Relaxed structures: P-4m2 HgCdTe2(100) [zincblende (110)] on P21/m V2O5(001)

3 cells of HgCdTe2(100) on 4 of V2O5(001), with [001] along [100]; the film is strained by +2.7% and −4.7% in the plane and +1.8% along its normal. The learned potential PET-MAD placed the film on the substrate, for up to three pairs of terminations. DFT then relaxed up to 6 Å on each side of the interface, with the rest of the substrate held and the rest of the film rigid, and the same atoms of each slab alone.

The strained slab of P-4m2 HgCdTe2(100) [zincblende (110)] alone (15 Cd, 15 Hg and 30 Te atoms), relaxed in r2SCAN+rVV10:
60
Lattice="0 6.2482 0 -14.1961 0 0 0 0 35.84" pbc="T T F"
Te -10.354 1.349 7.139
Te -5.622 1.349 7.139
Te -0.89 1.349 7.139
Cd -12.72 2.586 7.949
Cd -7.988 2.586 7.949
Cd -3.256 2.586 7.95
Hg -10.357 0.038 9.609
Hg -5.625 0.037 9.609
Hg -0.893 0.037 9.609
Te -12.723 4.668 9.775
Te -7.991 4.668 9.775
Te -3.259 4.668 9.775
Te -10.358 1.493 12.065
Te -5.626 1.493 12.065
Te -0.894 1.493 12.065
Cd -12.725 3.038 12.064
Cd -7.992 3.038 12.064
Cd -3.26 3.038 12.064
Te -12.724 4.604 14.411
Te -7.992 4.604 14.411
Te -3.26 4.604 14.411
Hg -10.359 6.162 14.412
Hg -5.627 6.162 14.412
Hg -0.895 6.162 14.412
Te -10.358 1.493 16.758
Te -5.626 1.493 16.758
Te -0.894 1.493 16.758
Cd -12.725 3.038 16.758
Cd -7.992 3.038 16.758
Cd -3.26 3.038 16.758
Te -12.724 4.604 19.105
Te -7.992 4.604 19.105
Te -3.26 4.604 19.105
Hg -10.359 6.162 19.105
Hg -5.627 6.162 19.105
Hg -0.895 6.162 19.105
Te -10.358 1.493 21.452
Te -5.626 1.493 21.452
Te -0.894 1.493 21.452
Cd -12.725 3.038 21.452
Cd -7.992 3.038 21.452
Cd -3.26 3.038 21.452
Te -12.724 4.604 23.799
Te -7.992 4.604 23.799
Te -3.26 4.604 23.799
Hg -10.359 6.162 23.799
Hg -5.627 6.162 23.799
Hg -0.895 6.162 23.799
Te -10.356 1.548 26.119
Te -5.624 1.548 26.119
Te -0.892 1.548 26.119
Cd -12.722 3.115 26.216
Cd -7.99 3.115 26.216
Cd -3.258 3.115 26.216
Hg -10.353 5.692 27.938
Hg -5.621 5.692 27.938
Hg -0.889 5.692 27.938
Te -12.722 4.441 28.713
Te -7.99 4.441 28.713
Te -3.257 4.441 28.713

The interface (15 Cd, 15 Hg, 120 O, 30 Te and 48 V atoms), relaxed in r2SCAN+rVV10:
228
Lattice="0 6.2482 0 -14.1961 0 0 0 0 57.6" pbc="T T F"
O -11.531 1.88 6.862
O -7.982 1.88 6.862
O -4.433 1.88 6.862
O -0.884 1.88 6.862
O -11.536 5.883 8.244
O -7.987 5.883 8.244
O -4.438 5.883 8.244
O -0.889 5.883 8.244
V -11.533 1.484 8.367
V -7.984 1.484 8.367
V -4.435 1.484 8.367
V -0.886 1.484 8.367
O -13.311 1.509 8.979
O -9.762 1.509 8.979
O -6.213 1.509 8.979
O -2.664 1.509 8.979
O -11.537 3.382 9.108
O -7.988 3.382 9.108
O -4.439 3.382 9.108
O -0.889 3.382 9.108
V -11.537 4.907 9.664
V -7.988 4.907 9.664
V -4.439 4.907 9.664
V -0.89 4.907 9.664
O -13.311 5.21 10.126
O -9.762 5.21 10.126
O -6.213 5.21 10.126
O -2.664 5.21 10.126
O -11.537 0.82 10.607
O -7.989 0.82 10.607
O -4.439 0.82 10.607
O -0.89 0.82 10.607
V -13.312 1.134 11.053
V -9.764 1.134 11.053
V -6.215 1.134 11.053
V -2.665 1.134 11.053
O -13.311 2.663 11.582
O -9.762 2.663 11.582
O -6.213 2.663 11.582
O -2.664 2.663 11.582
O -11.537 4.529 11.753
O -7.988 4.529 11.753
O -4.439 4.529 11.753
O -0.89 4.529 11.753
V -13.312 4.567 12.357
V -9.763 4.567 12.357
V -6.214 4.567 12.357
V -2.665 4.567 12.357
O -13.309 0.152 12.484
O -9.76 0.152 12.484
O -6.211 0.152 12.484
O -2.662 0.152 12.484
O -11.534 1.953 13.855
O -7.985 1.953 13.855
O -4.436 1.953 13.855
O -0.887 1.953 13.855
O -13.309 4.147 13.865
O -9.76 4.147 13.865
O -6.211 4.147 13.865
O -2.662 4.147 13.865
O -11.534 5.948 15.236
O -7.985 5.948 15.236
O -4.436 5.948 15.236
O -0.887 5.948 15.236
V -11.534 1.554 15.38
V -7.985 1.554 15.38
V -4.436 1.554 15.38
V -0.887 1.554 15.38
O -13.309 1.559 15.98
O -9.76 1.559 15.98
O -6.211 1.559 15.98
O -2.662 1.559 15.98
O -11.534 3.425 16.134
O -7.985 3.425 16.134
O -4.436 3.425 16.134
O -0.887 3.425 16.134
V -11.534 4.974 16.665
V -7.985 4.974 16.665
V -4.436 4.974 16.665
V -0.887 4.974 16.665
O -13.309 5.287 17.136
O -9.76 5.287 17.136
O -6.211 5.287 17.136
O -2.662 5.287 17.136
O -11.534 0.85 17.579
O -7.985 0.85 17.579
O -4.436 0.85 17.579
O -0.887 0.85 17.579
V -13.309 1.163 18.051
V -9.76 1.163 18.051
V -6.211 1.163 18.051
V -2.662 1.163 18.051
O -13.309 2.712 18.582
O -9.76 2.712 18.582
O -6.211 2.712 18.582
O -2.662 2.712 18.582
O -11.534 4.577 18.736
O -7.985 4.577 18.736
O -4.436 4.577 18.736
O -0.887 4.577 18.736
V -13.309 4.583 19.336
V -9.76 4.583 19.336
V -6.211 4.583 19.336
V -2.662 4.583 19.336
O -13.309 0.189 19.48
O -9.76 0.189 19.48
O -6.211 0.189 19.48
O -2.662 0.189 19.48
O -11.534 1.99 20.851
O -7.985 1.99 20.851
O -4.436 1.99 20.851
O -0.887 1.99 20.851
O -13.309 4.184 20.861
O -9.76 4.184 20.861
O -6.211 4.184 20.861
O -2.662 4.184 20.861
O -8.008 6.012 22.244
O -4.437 6.007 22.223
O -0.865 6.012 22.244
O -11.535 6.016 22.265
V -11.535 1.629 22.37
V -7.991 1.618 22.366
V -4.437 1.607 22.362
V -0.882 1.618 22.366
O -13.303 1.635 22.984
O -9.767 1.635 22.984
O -6.218 1.628 22.963
O -2.655 1.628 22.963
O -11.535 3.505 23.139
O -7.996 3.498 23.126
O -4.437 3.491 23.113
O -0.877 3.498 23.127
V -4.437 5.029 23.64
V -11.535 5.041 23.678
V -7.988 5.035 23.66
V -0.885 5.035 23.66
O -6.213 5.34 24.112
O -2.66 5.34 24.112
O -13.307 5.346 24.163
O -9.762 5.346 24.163
O -11.535 0.94 24.619
O -7.986 0.94 24.588
O -4.437 0.942 24.556
O -0.887 0.94 24.588
V -6.209 1.247 25.02
V -2.665 1.247 25.02
V -13.312 1.258 25.047
V -9.758 1.258 25.047
O -13.311 2.782 25.628
O -9.759 2.782 25.628
O -6.211 2.766 25.629
O -2.663 2.766 25.629
O -4.437 4.641 25.712
O -7.978 4.656 25.749
O -0.895 4.656 25.749
O -11.535 4.669 25.782
V -13.32 4.691 26.347
V -9.748 4.691 26.347
V -6.198 4.656 26.325
V -2.674 4.656 26.325
O -6.183 0.257 26.434
O -2.691 0.258 26.435
O -13.334 0.279 26.489
O -9.736 0.279 26.489
O -13.354 4.298 27.882
O -9.713 4.298 27.882
O -6.156 4.327 27.867
O -2.715 4.327 27.867
Te -11.534 1.254 29.141
Te -6.854 1.34 29.226
Te -2.017 1.34 29.226
Hg -4.435 2.523 29.824
Hg -13.826 2.579 29.887
Hg -9.241 2.579 29.886
Cd -6.799 6.149 31.586
Cd -2.076 6.149 31.585
Cd -11.535 6.17 31.574
Te -13.896 4.616 31.797
Te -9.174 4.616 31.797
Te -4.437 4.588 31.754
Te -11.536 1.39 34.039
Te -6.804 1.39 34.039
Te -2.071 1.39 34.039
Hg -13.902 2.948 34.039
Hg -9.17 2.948 34.039
Hg -4.438 2.948 34.039
Te -13.901 4.527 36.386
Te -9.169 4.527 36.386
Te -4.437 4.527 36.386
Cd -11.536 6.072 36.385
Cd -6.804 6.072 36.385
Cd -2.072 6.072 36.385
Te -11.536 1.39 38.732
Te -6.804 1.39 38.732
Te -2.071 1.39 38.732
Hg -13.902 2.948 38.733
Hg -9.17 2.948 38.733
Hg -4.438 2.948 38.733
Te -13.901 4.527 41.08
Te -9.169 4.527 41.08
Te -4.437 4.527 41.08
Cd -11.536 6.072 41.079
Cd -6.804 6.072 41.079
Cd -2.072 6.072 41.079
Te -11.536 1.39 43.426
Te -6.804 1.39 43.426
Te -2.071 1.39 43.426
Hg -13.902 2.948 43.427
Hg -9.17 2.948 43.427
Hg -4.438 2.948 43.427
Te -13.901 4.527 45.773
Te -9.169 4.527 45.773
Te -4.437 4.527 45.773
Cd -11.536 6.072 45.773
Cd -6.804 6.072 45.773
Cd -2.072 6.072 45.773
Te -11.535 1.45 48.069
Te -6.803 1.45 48.069
Te -2.071 1.45 48.069
Hg -13.901 3.071 48.226
Hg -9.168 3.071 48.226
Hg -4.437 3.071 48.226
Cd -11.529 5.622 49.908
Cd -6.797 5.622 49.908
Cd -2.065 5.622 49.908
Te -13.895 4.358 50.71
Te -9.163 4.358 50.71
Te -4.431 4.358 50.71

The strained slab of P-4m2 HgCdTe2(100) [zincblende (110)] alone (15 Cd, 15 Hg and 30 Te atoms), relaxed in r2SCAN+rVV10:
60
Lattice="0 6.2482 0 -14.1961 0 0 0 0 35.84" pbc="T T F"
Te -11.534 1.288 7.146
Te -6.802 1.288 7.146
Te -2.07 1.288 7.146
Hg -13.9 2.51 7.941
Hg -9.168 2.51 7.941
Hg -4.436 2.51 7.941
Cd -11.535 6.19 9.614
Cd -6.803 6.19 9.614
Cd -2.071 6.19 9.614
Te -13.901 4.627 9.746
Te -9.169 4.627 9.746
Te -4.437 4.627 9.746
Te -11.537 1.427 12.04
Te -6.805 1.427 12.04
Te -2.073 1.427 12.04
Hg -13.904 2.985 12.04
Hg -9.172 2.985 12.04
Hg -4.44 2.985 12.04
Te -13.903 4.564 14.387
Te -9.171 4.564 14.387
Te -4.439 4.564 14.387
Cd -11.537 6.109 14.386
Cd -6.805 6.109 14.386
Cd -2.073 6.109 14.386
Te -11.537 1.427 16.733
Te -6.805 1.427 16.733
Te -2.073 1.427 16.733
Hg -13.904 2.985 16.734
Hg -9.172 2.985 16.734
Hg -4.44 2.985 16.734
Te -13.903 4.564 19.081
Te -9.171 4.564 19.081
Te -4.439 4.564 19.081
Cd -11.537 6.109 19.08
Cd -6.805 6.109 19.08
Cd -2.073 6.109 19.08
Te -11.537 1.427 21.427
Te -6.805 1.427 21.427
Te -2.073 1.427 21.427
Hg -13.904 2.985 21.428
Hg -9.172 2.985 21.428
Hg -4.44 2.985 21.428
Te -13.903 4.564 23.774
Te -9.171 4.564 23.774
Te -4.439 4.564 23.774
Cd -11.537 6.109 23.774
Cd -6.805 6.109 23.774
Cd -2.073 6.109 23.774
Te -11.537 1.487 26.07
Te -6.805 1.487 26.07
Te -2.072 1.487 26.07
Hg -13.902 3.108 26.227
Hg -9.17 3.108 26.227
Hg -4.438 3.108 26.227
Cd -11.531 5.659 27.909
Cd -6.799 5.659 27.909
Cd -2.067 5.659 27.909
Te -13.897 4.394 28.711
Te -9.165 4.394 28.711
Te -4.433 4.394 28.711
